Relaxed structures: Cu11Sb3 with Pb on 3 of 6 Sb sites

The cell and atoms relaxed within their starting symmetry. The learned potential PET-MAD chose the sites of any additives.

The crystal (Cu22Pb3Sb3), relaxed in r2SCAN:
{"group": "Cm", "cell": {"a": 10.08, "b": 8.341, "c": 10.041, "beta": 105.93}, "sites": [["Cu", "2a", 0.0554, 0.5, 0.5816], ["Cu", "2a", 0.0566, 0, 0.5727], ["Cu", "2a", 0.1534, 0, 0.857], ["Cu", "2a", 0.155, 0.5, 0.8571], ["Cu", "2a", 0.2118, 0.5, 0.136], ["Cu", "2a", 0.2137, 0, 0.1345], ["Cu", "2a", 0.2641, 0, 0.416], ["Cu", "2a", 0.2727, 0.5, 0.4115], ["Cu", "2a", 0.4044, 0, 0.0117], ["Cu", "2a", 0.4062, 0.5, 0.0121], ["Cu", "4b", 0.0635, 0.2483, 0.7149], ["Cu", "4b", 0.1807, 0.2467, 0.2761], ["Cu", "4b", 0.1824, 0.2532, 0.5258], ["Cu", "4b", 0.3017, 0.2503, 0.8806], ["Cu", "4b", 0.3646, 0.2531, 0.1485], ["Cu", "4b", 0.4143, 0.25, 0.4638], ["Pb", "2a", 0.3445, 0, 0.7012], ["Pb", "2a", 0.3471, 0.5, 0.6992], ["Pb", "2a", 0.4955, 0, 0.305], ["Sb", "2a", 0.4926, 0.5, 0.301], ["Sb", "4b", 0.0764, 0.2506, 0.9921]]}
